Relaxed surfaces of MoNb4ScB12 (P6/mmm)

Miller indices refer to the conventional cell with roughly a = 3.1 Å, c = 20.0 Å. A slab's termination, or an adsorbate's site, needn't be the most stable one. Unless it was free, the lattice is the bulk crystal's, which may come from another functional.

A (10-16) slab (60 B, 5 Mo, 20 Nb and 5 Sc atoms), relaxed in r2SCAN:
90
Lattice="3.0959 0 0 0 25.6961 0 0 0 24.0681" pbc="T T F"
B 1.548 3.299 7.51
B 0 24.707 7.505
B 0 7.528 7.557
B 0 16.417 7.598
B 1.548 20.672 7.604
B 1.548 12.156 7.653
Sc 1.548 9.524 7.761
B 0 20.053 7.789
Nb 1.548 0.85 7.91
B 0 2.689 7.893
Nb 0 5.086 7.902
B 1.548 15.806 7.93
B 1.548 24.125 7.87
B 1.548 6.982 7.991
Nb 0 13.965 8.001
Nb 1.548 18.249 7.995
B 0 11.519 8.097
Mo 0 22.392 8.057
B 1.548 5.849 9.543
B 0 1.589 9.551
B 0 10.344 9.561
B 1.548 14.665 9.627
B 0 18.919 9.622
B 1.548 23.062 9.58
Nb 1.548 3.405 9.916
Nb 0 24.869 9.929
Sc 0 7.826 9.953
Nb 1.548 12.252 10.011
Nb 0 16.499 10.006
Mo 1.548 20.683 10.006
B 1.548 1.016 10.244
B 0 5.297 10.229
B 1.548 9.784 10.271
B 0 14.084 10.323
B 1.548 18.332 10.303
B 0 22.468 10.261
B 0 4.177 11.662
B 1.548 8.652 11.706
B 0 12.94 11.728
B 1.548 17.194 11.702
B 0 21.328 11.658
B 1.548 25.59 11.65
Nb 0 1.728 11.995
Sc 1.548 6.134 12.034
Mo 0 18.982 12.034
Nb 1.548 23.17 11.991
Nb 0 10.54 12.073
Nb 1.548 14.794 12.077
B 0 25.024 12.34
B 1.548 3.616 12.362
B 0 8.091 12.406
B 1.548 12.374 12.418
B 0 16.636 12.41
B 1.548 20.77 12.366
B 0 23.88 13.745
B 1.548 2.484 13.797
B 0 6.972 13.839
B 1.548 11.252 13.824
B 0 15.496 13.807
B 1.548 19.632 13.765
Nb 1.548 0.016 14.057
Sc 0 4.442 14.115
Nb 0 13.096 14.139
Mo 1.548 17.281 14.062
Nb 0 21.465 14.062
Nb 1.548 8.863 14.152
B 0 19.046 14.446
B 1.548 23.299 14.441
B 0 1.924 14.507
B 1.548 6.419 14.525
B 0 10.679 14.517
B 1.548 14.903 14.488
B 0 0.75 15.971
Mo 0 15.572 16.011
B 1.548 5.286 16.077
Nb 1.548 19.715 16.073
B 1.548 22.158 16.138
Nb 0 23.999 16.067
Nb 0 7.182 16.166
B 0 9.58 16.175
Nb 1.548 11.418 16.158
B 1.548 13.84 16.199
Sc 1.548 2.744 16.308
B 0 17.911 16.279
B 1.548 0.112 16.415
B 0 4.74 16.512
B 1.548 17.292 16.464
B 0 21.547 16.47
B 1.548 8.969 16.558
B 0 13.257 16.563

A (0001) slab (12 B, 1 Mo, 4 Nb and 1 Sc atoms), relaxed in r2SCAN with the first 9 atoms held:
18
Lattice="3.0959 0 0 -1.548 2.6811 0 0 0 33.3218" pbc="T T F"
B 1.548 0.894 12.373
B 0 1.787 12.373
Nb 0 0 14.002
B 1.548 0.894 15.72
B 0 1.787 15.72
Sc 0 0 17.469
B 1.548 0.894 19.218
B 0 1.787 19.218
Nb 0 0 20.936
Mo 0 0 7.659
B 1.548 0.894 9.016
B 0 1.787 9.016
Nb 0 0 10.697
B 1.548 0.894 22.576
B 0 1.787 22.576
Nb 0 0 24.21
B 1.548 0.894 25.866
B 0 1.787 25.866

A (1 1 -2 12) slab (108 B, 9 Mo, 36 Nb and 9 Sc atoms), relaxed in r2SCAN:
162
Lattice="5.3623 0 0 0 27.3231 0 0 0 24.1546" pbc="T T F"
Sc 0 9.512 7.468
B 0.842 2.574 7.559
B 4.52 2.574 7.559
Nb 0 4.805 7.627
B 0.808 7.06 7.575
B 4.554 7.06 7.575
B 0.842 16.476 7.639
B 4.521 16.476 7.639
B 0.842 25.352 7.568
B 4.52 25.352 7.568
Nb 0 0.272 7.68
B 0.846 11.945 7.692
B 4.516 11.945 7.692
Nb 0 14.156 7.741
B 0.848 21.007 7.66
B 4.514 21.007 7.66
Nb 0 18.725 7.764
Mo 0 23.149 7.851
B 1.807 1.472 8.466
B 3.556 1.472 8.466
B 1.801 5.978 8.48
B 3.561 5.978 8.48
B 1.813 15.356 8.523
B 3.549 15.356 8.523
B 1.828 19.869 8.488
B 3.535 19.869 8.488
B 1.818 24.281 8.504
B 3.545 24.281 8.504
Nb 2.681 3.705 8.636
Sc 2.681 8.396 8.578
B 1.78 10.795 8.6
B 3.582 10.795 8.6
Nb 2.681 13.093 8.727
Nb 2.681 17.644 8.738
Nb 2.681 26.522 8.655
Mo 2.681 22.061 8.784
B 0.902 0.448 9.786
B 4.46 0.448 9.786
Nb 0 2.678 9.807
B 0.886 4.984 9.765
B 4.476 4.984 9.765
Sc 0 7.361 9.827
B 0.898 9.723 9.788
B 4.464 9.723 9.788
B 0.898 14.318 9.835
B 4.465 14.318 9.835
B 0.899 18.853 9.844
B 4.463 18.853 9.844
B 0.915 23.269 9.808
B 4.447 23.269 9.808
Nb 0 25.496 9.841
Nb 0 12.044 9.908
Nb 0 16.585 9.897
Mo 0 21.044 9.882
Nb 2.681 1.63 10.901
B 1.792 3.93 10.897
B 3.57 3.93 10.897
Sc 2.681 6.288 10.904
B 1.788 8.65 10.93
B 3.575 8.65 10.93
B 1.79 22.172 10.926
B 3.573 22.172 10.926
Nb 2.681 24.439 10.925
B 1.792 26.703 10.913
B 3.571 26.703 10.913
Nb 2.681 10.969 10.961
B 1.797 13.234 10.96
B 3.565 13.234 10.96
Nb 2.681 15.515 10.987
B 1.794 17.761 10.958
B 3.569 17.761 10.958
Mo 2.681 19.957 10.996
Nb 0 0.587 12.041
B 0.899 2.885 12.06
B 4.464 2.885 12.06
Sc 0 5.243 12.077
B 0.899 7.6 12.095
B 4.464 7.6 12.095
Nb 0 9.899 12.114
B 0.902 12.154 12.1
B 4.46 12.154 12.1
Nb 0 14.433 12.099
B 0.897 16.69 12.095
B 4.465 16.69 12.095
Mo 0 18.904 12.077
B 0.897 21.119 12.059
B 4.465 21.119 12.059
Nb 0 23.376 12.056
B 0.902 25.655 12.055
B 4.46 25.655 12.055
B 1.788 1.836 13.224
B 3.575 1.836 13.224
B 1.792 11.105 13.242
B 3.571 11.105 13.242
Nb 2.681 13.37 13.23
B 1.79 15.636 13.228
B 3.573 15.636 13.228
Mo 2.681 17.851 13.159
B 1.794 20.047 13.196
B 3.569 20.047 13.196
Nb 2.681 22.293 13.168
B 1.797 24.574 13.194
B 3.565 24.574 13.194
Nb 2.681 26.839 13.193
Sc 2.681 4.197 13.25
B 1.792 6.555 13.257
B 3.57 6.555 13.257
Nb 2.681 8.855 13.254
Nb 0 25.764 14.247
Sc 0 3.124 14.327
Nb 0 7.808 14.347
Nb 0 12.313 14.313
B 0.915 14.539 14.347
B 4.447 14.539 14.347
Mo 0 16.765 14.272
B 0.899 18.955 14.311
B 4.463 18.955 14.311
Nb 0 21.224 14.258
B 0.898 23.49 14.32
B 4.465 23.49 14.32
B 0.898 0.762 14.366
B 4.464 0.762 14.366
B 0.886 5.502 14.39
B 4.476 5.502 14.39
B 0.902 10.038 14.369
B 4.46 10.038 14.369
Mo 2.681 15.748 15.371
Nb 2.681 20.165 15.417
Nb 2.681 24.716 15.428
Nb 2.681 6.78 15.518
Nb 2.681 11.286 15.5
Sc 2.681 2.089 15.577
B 1.813 22.452 15.631
B 3.549 22.452 15.631
B 1.78 27.014 15.554
B 3.582 27.014 15.554
B 1.801 4.507 15.674
B 3.561 4.507 15.674
B 1.807 9.013 15.688
B 3.556 9.013 15.688
B 1.818 13.527 15.651
B 3.545 13.527 15.651
B 1.828 17.939 15.666
B 3.535 17.939 15.666
Mo 0 14.66 16.303
Nb 0 19.084 16.391
Nb 0 23.652 16.414
Nb 0 5.68 16.527
Nb 0 10.213 16.475
B 0.848 16.802 16.495
B 4.514 16.802 16.495
B 0.842 21.332 16.515
B 4.521 21.332 16.515
B 0.846 25.864 16.463
B 4.516 25.864 16.463
B 0.808 3.425 16.58
B 4.554 3.425 16.58
B 0.842 7.911 16.595
B 4.52 7.911 16.595
B 0.842 12.456 16.587
B 4.52 12.456 16.587
Sc 0 0.973 16.686
